Relaxed structures from a DFT study of interstitial H near the interface of amorphous Al2O3 on amorphous InGa3Zn2O8

They can include metastable forms and reference structures, such as a clean host or a free molecule. Learned potentials proposed many of the starting structures, and made any amorphous part.

A periodic cell (Al52Ga30HIn10O158Zn20, net moment 1 μB), relaxed in r2SCAN:
271
Lattice="11 0 0 0 11 0 0 0 25.3497" pbc="T T T"
Ga 8.367 3.907 0.238
O 7.877 9.39 0.24
O 0.296 9.929 0.3
In 2.518 3.91 0.441
Zn 7.582 0.345 0.712
Zn 3.625 0.675 0.68
O 5.622 7.207 0.757
Ga 9.599 9.103 0.933
Ga 5.545 5.239 0.958
Ga 3.444 7.352 1.002
O 5.805 3.193 1.21
O 3.69 5.479 1.161
O 8.969 5.458 1.163
O 1.525 7.744 1.203
In 10.998 6.202 1.252
O 8.976 2.811 1.617
O 3.012 2.29 1.665
Zn 10.916 2.878 1.701
O 3.314 10.096 1.718
O 0.384 1.004 1.782
Zn 1.461 9.718 1.91
O 8.998 10.565 2.141
O 6.274 0.333 2.166
O 0.808 4.459 2.305
O 9.87 7.8 2.323
Ga 6.034 2.075 2.609
O 6.015 5.49 2.795
Zn 8.318 6.392 2.77
O 3.936 7.817 2.781
O 7.271 7.981 3.108
Ga 10.306 0.378 3.164
Zn 8.675 3.649 3.283
Ga 5.63 7.269 3.307
Ga 2.82 1.99 3.437
Ga 3.868 9.84 3.44
In 7.296 9.998 3.455
O 0.391 9.829 3.601
O 0.96 6.705 3.842
O 7.274 2.411 3.942
O 4.645 2.513 3.852
Zn 4.778 4.548 3.889
Ga 10.727 8.065 3.946
O 2.877 0.324 4.116
Ga 1.272 4.798 4.058
O 10.003 1.845 4.288
O 8.716 5.215 4.303
Zn 2.802 7.116 4.314
O 5.432 9.753 4.394
O 1.753 2.928 4.553
O 3.112 5.19 4.663
O 8.66 10.651 4.931
O 2.962 8.89 5.031
O 5.169 7.189 5.14
Zn 1.627 10.332 5.126
Ga 8.308 1.489 5.212
Ga 5.48 2.408 5.551
O 5.894 4.216 5.605
O 10.034 7.962 5.606
O 0.519 4.683 5.795
Zn 10.682 2.912 5.855
Ga 4.635 8.815 5.958
O 6.651 1.112 6.121
In 7.799 4.962 6.198
Zn 4.8 5.823 6.383
O 8.743 2.833 6.502
In 2.441 3.83 6.493
Zn 10.748 6.306 6.579
O 4.025 2.379 6.708
In 9.115 9.521 6.679
O 0.584 10.246 6.685
O 4.527 10.401 6.99
O 7.074 9.109 7.197
O 0.949 2.453 7.412
O 1.387 6.988 7.423
Ga 6.306 10.763 7.378
O 9.2 5.686 7.47
O 6.318 5.944 7.62
Zn 1.458 0.575 7.739
O 3.655 5.026 7.724
Ga 0.891 8.681 7.732
O 4.227 7.99 7.755
O 8.839 0.187 8.079
Ga 4.395 1.855 8.421
O 10.132 8.692 8.357
In 8.002 2.165 8.459
O 6.079 1.115 8.684
Zn 2.909 6.65 8.675
Ga 3.847 9.719 8.659
In 6.177 7.756 8.756
O 3.097 0.669 8.865
Ga 5.431 4.76 8.91
O 2.034 9.396 8.943
O 7.11 3.94 9.106
Ga 0.365 2.711 9.179
Zn 8.755 5.105 9.235
O 9.645 3.192 9.504
O 0.242 0.828 9.617
O 4.47 3.225 9.645
O 5.471 9.635 9.629
O 1.605 3.904 9.838
Ga 9.52 7.791 9.806
Ga 9.553 10.942 9.816
O 4.865 6.238 9.913
O 7.807 7.146 9.901
O 10.17 6.168 10.308
Zn 1.868 10.984 10.335
Zn 6.235 0.211 10.547
O 8.134 1 10.509
O 2.28 6.826 10.698
Ga 3.073 3.268 10.828
O 9.746 9.376 10.859
In 0.784 5.329 11.226
O 2.974 9.796 11.325
O 2.393 1.701 11.527
In 9.123 2.623 11.575
Zn 7.696 6.249 11.701
Ga 4.273 6.376 11.674
Ga 2.191 8.288 11.899
O 5.22 1.025 12.012
O 3.497 4.62 12.037
O 10.998 3.454 12.113
O 8.23 4.464 12.165
O 5.951 6.904 12.347
O 10.224 0.895 12.441
Zn 3.581 0.18 12.535
Ga 0.953 1.491 12.75
Ga 9.806 8.927 12.668
O 8.399 7.756 12.87
O 0.582 8.22 12.9
O 3.45 7.476 13.017
Ga 6.099 1.871 13.338
O 0.676 5.559 13.323
O 7.952 2.028 13.427
O 1.877 0.008 13.503
Ga 6.663 8.234 13.464
O 6.005 3.681 13.692
O 6.55 10.039 13.742
Al 7.844 4.065 13.843
Zn 4.15 4.215 13.761
Al 0.132 3.987 13.892
Ga 9.241 0.746 14.159
O 1.174 2.592 14.169
Al 0.713 7.015 14.244
O 9.612 9.888 14.206
O 9.524 3.849 14.66
O 7.53 5.601 14.785
Al 3.742 7.536 14.834
O 4.211 5.733 15.046
O 5.504 1.379 15.079
O 5.789 7.628 15.072
O 3.349 9.329 15.119
O 10.312 7.285 15.245
Al 1.996 10.517 15.164
O 2.086 6.854 15.282
Al 6.446 10.85 15.286
O 3.319 3.46 15.493
Al 5.906 5.809 15.624
Al 9.932 9.019 15.743
H 10.478 1.33 15.819
O 0.862 4.339 15.841
Al 8.754 6.534 15.752
O 8.053 0.332 15.877
Al 1.646 2.585 15.906
Al 2.545 5.192 15.877
O 0.589 9.756 16.042
O 2.372 0.976 16.079
O 8.302 8.268 16.092
Al 4.839 2.716 16.158
O 10.826 2.005 16.451
Al 9.903 3.66 16.478
O 5.885 4.141 16.483
O 5.735 9.827 16.501
Al 6.613 8.259 16.731
Al 4.073 9.388 16.756
O 9.064 5.233 16.937
O 8.216 2.884 16.988
O 4.119 7.67 17.017
O 6.778 6.414 17.152
Al 8.059 1.195 17.445
Al 7.405 4.425 17.383
O 2.663 5.352 17.62
O 4.434 1.963 17.657
O 2.925 10.213 17.678
O 1.768 2.685 17.836
Al 1.141 9.671 17.804
Al 2.789 1.058 17.958
Al 2.95 7.021 18.172
O 1.499 8.003 18.223
O 6.634 0.633 18.325
O 10.459 3.586 18.28
O 10.339 9.175 18.29
Al 1.323 4.4 18.439
O 9.442 0.852 18.5
Al 0.03 1.866 18.472
O 6.928 8.58 18.455
O 1.011 0.296 18.588
O 0.249 5.809 18.657
Al 7.354 6.884 18.931
Al 9.59 5.129 19.015
Al 10.859 7.515 19.013
O 7.621 4.828 19.093
O 9.095 6.917 19.107
Al 5.256 1.593 19.217
Al 6.481 10.106 19.392
Al 9.547 10.318 19.41
O 3.526 0.975 19.683
O 4.83 9.397 19.677
O 3.558 6.846 19.802
O 6.068 2.963 20.132
O 2.003 4.315 20.14
O 6.063 6.487 20.086
O 0.579 1.975 20.231
O 8.047 10.085 20.255
Al 1.068 0.233 20.494
Al 6.25 4.75 20.536
O 5.846 0.513 20.632
O 2.18 9.806 20.613
O 9.888 4.762 20.727
O 0.289 7.551 20.736
Al 5.012 7.874 20.657
Al 3.866 10.506 20.692
O 10.517 10.436 20.838
Al 3.054 5.562 20.881
Al 1.41 3.067 21.274
O 4.487 4.658 21.417
Al 6.676 1.871 21.485
Al 0.158 5.873 21.59
Al 1.823 8.213 21.57
O 6.345 8.599 21.662
O 3.69 8.255 21.9
Al 7.708 9.59 21.923
O 8.353 2.381 21.986
O 7.286 4.924 22.046
O 1.911 6.312 21.988
Al 8.968 4.249 22.175
O 1.113 0.489 22.294
O 2.803 2.491 22.267
O 0.526 4.02 22.427
O 4.024 10.967 22.493
Al 10.729 10.242 22.629
Al 4.238 3.439 22.68
O 9.204 9.089 22.747
O 9.887 6.064 22.822
O 7.214 0.121 22.879
O 5.729 2.502 22.853
Al 2.596 0.868 23.062
O 0.929 8.904 23.068
Al 8.541 1.39 23.474
Al 6.661 5.803 23.462
O 5.086 6.424 23.461
Al 4.302 7.95 23.498
Al 5.483 10.828 23.535
Al 9.332 7.509 23.578
O 10.043 0.515 23.909
O 9.334 3.782 23.959
Al 0.098 4 24.096
O 7.664 7.141 24.071
O 5.464 9.175 24.179
O 4.121 3.523 24.441
O 2.97 8.044 24.649
O 2.174 0.581 24.713
Al 5.771 2.623 24.775
O 6.704 4.604 24.838
Al 1.146 8.426 24.801
O 5.186 0.896 24.902
O 7.595 1.946 24.878
O 0.988 5.2 25.009
O 10.36 7.736 25.007
O 0.575 2.627 25.106
Al 6.657 8.221 25.095
Al 0.469 0.782 25.254

A periodic cell (Al52Ga30HIn10O158Zn20, charge -1), relaxed in r2SCAN:
271
Lattice="11 0 0 0 11 0 0 0 25.3497" pbc="T T T"
Ga 8.371 3.932 0.225
O 7.887 9.405 0.202
O 0.307 9.929 0.271
In 2.514 3.909 0.447
Zn 7.615 0.374 0.72
Zn 3.636 0.667 0.684
O 5.59 7.196 0.664
Ga 9.602 9.111 0.918
Ga 5.539 5.239 0.96
Ga 3.458 7.359 0.992
O 3.684 5.481 1.142
O 8.975 5.485 1.124
O 5.796 3.206 1.194
O 1.534 7.75 1.186
In 0.014 6.206 1.268
O 8.984 2.829 1.585
O 3.016 2.281 1.655
Zn 10.92 2.865 1.705
O 3.32 10.069 1.689
O 0.38 0.99 1.774
Zn 1.456 9.73 1.906
O 6.268 0.351 2.141
O 9.001 10.58 2.105
O 0.834 4.444 2.279
O 9.867 7.814 2.304
Ga 6.024 2.093 2.605
Zn 8.309 6.402 2.741
O 6.006 5.509 2.785
O 3.948 7.802 2.774
O 7.251 8.002 3.018
Ga 10.29 0.377 3.178
Zn 8.713 3.643 3.284
Ga 2.819 1.992 3.435
Ga 5.636 7.278 3.352
Ga 3.866 9.825 3.423
In 7.289 10.013 3.435
O 0.388 9.828 3.593
O 4.637 2.521 3.849
O 0.938 6.697 3.788
O 7.281 2.439 3.903
Zn 4.774 4.564 3.902
Ga 10.714 8.065 3.94
Ga 1.27 4.786 4.048
O 2.875 0.312 4.083
O 9.988 1.891 4.25
O 8.713 5.24 4.271
Zn 2.774 7.118 4.294
O 5.433 9.726 4.37
O 1.751 2.932 4.549
O 3.097 5.21 4.658
O 8.686 10.679 4.875
O 2.972 8.88 5.016
Zn 1.635 10.323 5.12
Ga 8.284 1.512 5.19
O 5.21 7.179 5.17
Ga 5.432 2.415 5.572
O 5.868 4.221 5.604
O 10.028 7.969 5.605
O 0.495 4.692 5.775
Zn 10.661 2.913 5.858
Ga 4.648 8.81 5.962
O 6.619 1.103 6.067
In 7.792 4.982 6.169
Zn 4.794 5.822 6.42
O 8.707 2.863 6.477
In 2.41 3.858 6.522
Zn 10.728 6.304 6.574
O 3.979 2.378 6.726
In 9.082 9.528 6.651
O 0.596 10.267 6.687
O 4.517 10.403 6.983
O 7.037 9.102 7.152
O 0.912 2.465 7.414
O 1.333 7.007 7.44
Ga 6.307 10.779 7.362
O 9.173 5.718 7.476
O 6.323 5.917 7.65
Zn 1.509 0.621 7.674
O 4.223 7.977 7.745
Ga 0.863 8.711 7.745
O 3.639 5.042 7.763
O 8.76 0.201 8.032
Ga 4.37 1.86 8.444
In 7.974 2.196 8.441
O 10.104 8.804 8.417
Ga 3.843 9.711 8.648
O 6.062 1.124 8.676
Zn 2.874 6.675 8.671
In 6.184 7.759 8.751
O 3.075 0.659 8.883
Ga 5.426 4.756 8.955
O 2.042 9.351 8.964
Ga 0.331 2.683 9.193
O 7.097 3.94 9.228
Zn 8.733 5.107 9.228
O 9.612 3.191 9.504
O 5.447 9.619 9.638
O 0.185 0.816 9.669
O 4.454 3.216 9.685
Ga 9.522 10.868 9.741
O 1.582 3.886 9.844
Ga 9.53 7.809 9.839
O 7.806 7.202 9.941
O 4.9 6.256 9.951
Zn 1.801 10.927 10.3
O 10.117 6.162 10.365
Zn 6.225 0.189 10.53
O 8.124 0.924 10.53
O 2.243 6.829 10.677
Ga 3.042 3.265 10.85
O 9.799 9.373 10.932
In 0.783 5.334 11.192
O 2.926 9.805 11.355
In 9.032 2.586 11.545
O 2.334 1.712 11.581
Zn 7.762 6.25 11.702
Ga 4.367 6.387 11.704
Ga 2.208 8.257 11.88
O 3.497 4.65 12.04
O 5.2 0.954 12.055
O 10.949 3.361 12.055
O 8.236 4.45 12.223
O 6.035 6.972 12.38
Zn 3.484 0.233 12.505
O 10.07 0.93 12.674
Ga 9.915 8.896 12.724
Ga 0.861 1.486 12.784
O 3.488 7.467 13.008
O 8.505 7.726 12.961
O 0.644 8.172 12.962
Ga 5.989 1.927 13.334
O 0.607 5.498 13.338
O 1.795 0.018 13.527
O 7.838 2.019 13.473
Ga 6.801 8.261 13.508
O 5.961 3.722 13.737
Al 0.006 3.921 13.758
Zn 4.096 4.247 13.766
O 6.952 10.171 13.827
Ga 8.755 0.395 13.942
Al 7.819 4.044 13.88
O 1.111 2.636 14.203
Al 0.71 6.948 14.267
O 9.747 9.857 14.305
O 9.507 3.816 14.688
O 7.546 5.596 14.812
Al 3.75 7.533 14.814
O 5.481 1.403 15.114
O 4.242 5.754 15.068
O 5.838 7.676 15.063
O 3.372 9.331 15.108
Al 2.012 10.519 15.164
O 2.105 6.814 15.275
O 10.363 7.251 15.334
Al 6.47 10.942 15.371
O 3.303 3.479 15.509
Al 5.928 5.823 15.628
Al 8.775 6.529 15.771
O 8.125 0.411 15.866
Al 1.628 2.582 15.921
Al 2.56 5.184 15.92
Al 10.01 8.98 15.866
H 10.481 1.173 15.972
O 2.389 0.984 16.075
O 0.875 4.314 16.079
O 8.333 8.268 16.108
O 0.656 9.753 16.082
Al 4.829 2.752 16.178
O 10.801 1.945 16.445
Al 9.93 3.656 16.491
O 5.886 4.159 16.506
O 5.76 9.835 16.481
Al 6.644 8.266 16.733
Al 4.097 9.393 16.744
O 8.218 2.897 17.011
O 9.071 5.225 16.953
O 4.148 7.682 17.017
O 6.788 6.428 17.157
Al 7.411 4.434 17.393
Al 8.091 1.224 17.476
O 4.44 1.981 17.672
O 2.726 5.36 17.653
O 2.966 10.224 17.678
Al 1.202 9.668 17.823
O 1.767 2.642 17.864
Al 2.808 1.062 17.966
Al 2.992 7.031 18.185
O 1.528 7.998 18.233
O 10.338 9.155 18.215
O 6.648 0.621 18.29
O 10.449 3.557 18.296
Al 1.308 4.402 18.352
O 9.467 0.837 18.505
Al 0.052 1.858 18.497
O 6.944 8.59 18.454
O 1.023 0.277 18.6
O 0.238 5.808 18.595
Al 7.363 6.891 18.941
Al 9.594 5.126 19.006
Al 10.874 7.496 18.993
O 7.627 4.84 19.098
O 9.104 6.924 19.109
Al 5.271 1.588 19.22
Al 6.493 10.101 19.41
Al 9.571 10.291 19.39
O 3.547 0.958 19.687
O 4.837 9.392 19.663
O 3.575 6.859 19.819
O 6.095 2.957 20.116
O 1.969 4.332 20.102
O 6.068 6.489 20.085
O 0.578 1.956 20.25
O 8.076 10.089 20.241
Al 1.078 0.219 20.5
Al 6.251 4.746 20.531
O 5.886 0.511 20.609
O 2.178 9.787 20.581
O 9.904 4.763 20.714
O 0.309 7.531 20.711
Al 5.024 7.875 20.667
Al 3.859 10.473 20.692
O 10.538 10.398 20.82
Al 3.051 5.548 20.854
Al 1.408 3.085 21.252
O 4.48 4.627 21.37
Al 6.698 1.867 21.482
Al 0.174 5.864 21.589
Al 1.834 8.205 21.562
O 6.37 8.628 21.618
O 3.7 8.307 21.892
Al 7.729 9.609 21.916
O 8.37 2.39 21.968
O 7.292 4.925 22.032
O 1.933 6.312 21.978
O 2.796 2.493 22.243
Al 8.976 4.262 22.165
O 1.13 0.458 22.29
O 0.538 4.035 22.42
O 4.036 10.985 22.47
Al 10.739 10.229 22.628
Al 4.236 3.435 22.662
O 9.214 9.089 22.738
O 5.732 2.506 22.831
O 9.884 6.068 22.8
O 7.224 0.142 22.855
Al 2.606 0.876 23.057
O 0.932 8.884 23.051
O 5.088 6.434 23.333
Al 6.658 5.808 23.446
Al 8.559 1.415 23.47
Al 4.307 7.953 23.488
Al 5.492 10.843 23.521
Al 9.335 7.508 23.574
O 10.052 0.519 23.886
O 9.341 3.777 23.939
O 7.66 7.149 24.046
Al 0.105 3.999 24.093
O 5.476 9.184 24.145
O 4.115 3.529 24.418
O 2.974 8.036 24.627
O 2.186 0.586 24.704
Al 5.769 2.634 24.764
O 6.698 4.612 24.815
Al 1.152 8.418 24.793
O 5.176 0.91 24.877
O 7.591 1.956 24.858
O 0.986 5.205 24.999
O 10.366 7.737 24.993
O 0.58 2.621 25.091
Al 6.665 8.236 25.08
Al 0.481 0.78 25.253

A periodic cell (Al52Ga30HIn10O158Zn20, charge +1), relaxed in r2SCAN:
271
Lattice="11 0 0 0 11 0 0 0 25.3497" pbc="T T T"
Ga 8.366 3.9 0.233
O 7.874 9.382 0.23
O 0.292 9.909 0.287
In 2.516 3.904 0.446
Zn 7.579 0.337 0.718
Zn 3.622 0.679 0.7
O 5.607 7.194 0.721
Ga 9.593 9.092 0.932
Ga 5.544 5.232 0.962
Ga 3.447 7.342 1.006
O 5.8 3.193 1.213
O 3.688 5.469 1.169
O 8.957 5.459 1.154
O 1.522 7.729 1.203
In 10.989 6.192 1.262
O 8.979 2.815 1.617
O 3.002 2.293 1.685
Zn 10.923 2.869 1.703
O 3.305 10.099 1.733
O 0.374 0.991 1.773
Zn 1.453 9.705 1.904
O 8.992 10.556 2.14
O 6.274 0.345 2.176
O 0.793 4.458 2.328
O 9.868 7.796 2.333
Ga 6.037 2.087 2.62
O 6.015 5.503 2.798
Zn 8.304 6.403 2.756
O 3.939 7.818 2.784
O 7.26 7.995 3.097
Ga 10.3 0.375 3.161
Zn 8.679 3.675 3.274
Ga 5.628 7.277 3.331
Ga 2.82 2.002 3.461
Ga 3.862 9.857 3.454
In 7.291 10.009 3.463
O 0.385 9.827 3.604
O 7.278 2.439 3.946
O 4.647 2.53 3.866
Zn 4.773 4.565 3.891
O 0.954 6.713 3.869
Ga 10.717 8.068 3.963
O 2.871 0.336 4.138
Ga 1.271 4.809 4.077
O 10.015 1.847 4.287
O 8.727 5.241 4.297
Zn 2.801 7.13 4.313
O 5.428 9.772 4.408
O 1.754 2.941 4.584
O 3.114 5.205 4.675
O 8.653 10.671 4.935
O 2.96 8.9 5.044
Zn 1.61 10.329 5.127
Ga 8.319 1.517 5.21
O 5.177 7.214 5.162
Ga 5.491 2.442 5.561
O 5.906 4.251 5.612
O 10.067 8.001 5.652
Zn 10.713 2.908 5.849
O 0.531 4.699 5.826
Ga 4.631 8.842 5.971
O 6.666 1.155 6.137
In 7.817 4.991 6.194
Zn 4.814 5.84 6.396
O 8.762 2.872 6.492
In 2.451 3.854 6.52
Zn 10.762 6.319 6.603
O 4.046 2.414 6.733
In 9.122 9.559 6.688
O 0.59 10.29 6.71
O 4.545 10.434 7.006
O 7.094 9.145 7.225
O 0.959 2.457 7.434
Ga 6.325 10.801 7.383
O 9.188 5.748 7.481
O 1.339 7.035 7.515
O 6.326 5.979 7.642
Zn 1.539 0.606 7.722
O 3.658 5.067 7.74
O 4.234 8.028 7.775
Ga 0.869 8.739 7.78
O 8.836 0.248 8.06
Ga 4.435 1.894 8.445
In 8.022 2.213 8.449
O 10.121 8.866 8.479
O 6.114 1.143 8.709
Zn 2.922 6.696 8.68
Ga 3.871 9.755 8.676
In 6.192 7.792 8.771
O 3.13 0.716 8.893
Ga 5.448 4.802 8.931
O 2.051 9.464 8.945
O 7.126 3.977 9.125
Ga 0.366 2.724 9.199
Zn 8.771 5.141 9.242
O 9.645 3.218 9.507
O 0.232 0.862 9.707
O 4.498 3.266 9.665
O 5.482 9.662 9.659
O 1.623 3.933 9.814
Ga 9.578 10.91 9.76
O 4.87 6.279 9.934
Ga 9.521 7.868 9.897
O 7.81 7.225 9.958
Zn 1.879 0.012 10.34
O 10.158 6.221 10.325
O 8.196 0.982 10.549
Zn 6.285 0.223 10.56
O 2.269 6.891 10.708
Ga 3.082 3.311 10.82
O 9.766 9.444 10.971
In 0.81 5.391 11.175
O 2.97 9.823 11.35
O 2.425 1.737 11.536
In 9.121 2.609 11.589
Zn 7.739 6.281 11.73
Ga 4.303 6.409 11.696
Ga 2.189 8.321 11.939
O 5.276 1.037 12.033
O 10.993 3.503 12.001
O 3.484 4.664 12.037
O 8.225 4.463 12.166
O 5.984 6.908 12.383
Zn 3.629 0.199 12.521
O 10.246 1.071 12.76
Ga 1.032 1.538 12.792
Ga 9.809 9.032 12.797
O 8.437 7.802 12.95
O 3.465 7.495 13.031
O 0.596 8.298 12.982
O 0.634 5.612 13.303
Ga 6.121 1.872 13.383
O 1.926 0.062 13.525
Ga 6.677 8.241 13.5
O 7.972 2.078 13.561
O 5.989 3.684 13.691
Al 0.075 4.021 13.72
Zn 4.144 4.222 13.746
Al 7.828 4.076 13.842
O 6.549 10.044 13.766
O 1.279 2.79 14.092
Al 0.698 7.04 14.268
Ga 9.26 0.855 14.381
O 9.67 9.992 14.365
O 9.551 3.916 14.613
O 7.522 5.599 14.796
Al 3.744 7.529 14.849
O 4.209 5.726 15.046
O 5.495 1.374 15.111
O 5.784 7.626 15.096
O 3.359 9.322 15.133
Al 2.01 10.501 15.165
O 2.08 6.82 15.288
O 10.326 7.295 15.313
Al 6.439 10.845 15.305
O 3.325 3.462 15.519
Al 5.899 5.809 15.63
O 10.483 1.77 15.808
Al 1.677 2.597 15.832
Al 8.757 6.529 15.758
O 8.05 0.376 15.88
Al 2.56 5.179 15.889
Al 9.952 9.01 15.888
O 0.85 4.261 16.049
O 2.324 0.981 16.064
O 8.29 8.259 16.105
O 0.628 9.759 16.071
Al 4.838 2.715 16.182
H 10.541 1.029 16.43
Al 9.889 3.625 16.415
O 5.865 4.142 16.491
O 5.745 9.821 16.527
Al 6.615 8.243 16.752
Al 4.083 9.379 16.777
O 8.179 2.882 16.94
O 9.058 5.203 16.925
O 4.106 7.66 17.017
O 6.771 6.397 17.167
Al 7.392 4.428 17.37
Al 8.027 1.22 17.463
O 2.691 5.326 17.628
O 4.389 1.96 17.673
O 2.914 10.217 17.664
O 1.634 2.57 17.813
Al 1.165 9.644 17.816
Al 2.761 1.038 17.96
O 10.392 3.466 18.218
Al 2.949 7.001 18.171
O 1.482 7.968 18.218
O 10.294 9.136 18.179
O 6.623 0.629 18.334
Al 1.287 4.37 18.315
O 9.487 0.835 18.42
O 6.933 8.559 18.477
O 0.976 0.254 18.63
O 0.202 5.745 18.582
Al 0.031 1.86 18.674
Al 7.342 6.86 18.948
Al 9.553 5.082 18.992
Al 10.843 7.452 18.977
O 7.614 4.79 19.087
O 9.085 6.883 19.103
Al 5.227 1.571 19.229
Al 6.466 10.07 19.424
Al 9.566 10.285 19.368
O 4.794 9.371 19.627
O 3.485 0.953 19.691
O 3.551 6.826 19.794
O 6.065 2.918 20.138
O 1.972 4.275 20.069
O 6.046 6.448 20.086
O 8.068 10.141 20.23
O 0.57 1.924 20.344
Al 1.094 0.165 20.533
Al 6.231 4.708 20.539
O 5.8 0.47 20.629
Al 4.998 7.852 20.632
O 2.192 9.749 20.595
O 9.894 4.706 20.698
O 0.292 7.5 20.692
Al 3.875 10.477 20.696
Al 3.039 5.514 20.832
O 10.53 10.373 20.809
Al 1.43 3.081 21.284
O 4.462 4.607 21.388
Al 6.668 1.818 21.501
O 6.365 8.635 21.543
Al 0.152 5.838 21.575
Al 1.828 8.164 21.554
O 3.7 8.239 21.89
Al 7.721 9.605 21.895
O 8.349 2.363 21.971
O 7.277 4.898 22.035
O 1.915 6.273 21.952
Al 8.956 4.228 22.158
O 1.127 0.395 22.319
O 2.791 2.464 22.277
O 0.539 4.031 22.427
O 4.018 10.947 22.497
Al 10.723 10.193 22.629
Al 4.23 3.417 22.684
O 9.194 9.072 22.733
O 7.202 0.132 22.847
O 9.865 6.044 22.786
O 5.718 2.478 22.855
Al 2.595 0.841 23.08
O 0.909 8.831 23.051
O 5.085 6.4 23.407
Al 8.552 1.399 23.475
Al 6.658 5.78 23.454
Al 4.296 7.92 23.493
Al 5.478 10.818 23.537
Al 9.328 7.487 23.566
O 10.04 0.497 23.895
O 9.332 3.756 23.944
O 7.656 7.127 24.048
Al 0.096 3.989 24.095
O 5.481 9.149 24.132
O 4.115 3.509 24.443
O 2.97 8.027 24.647
O 2.176 0.574 24.731
Al 5.768 2.61 24.78
O 6.7 4.59 24.832
Al 1.14 8.394 24.797
O 5.184 0.878 24.91
O 7.593 1.934 24.876
O 0.978 5.189 25.017
O 10.346 7.714 25.004
O 0.571 2.613 25.1
Al 6.66 8.209 25.081
Al 0.464 0.766 25.252
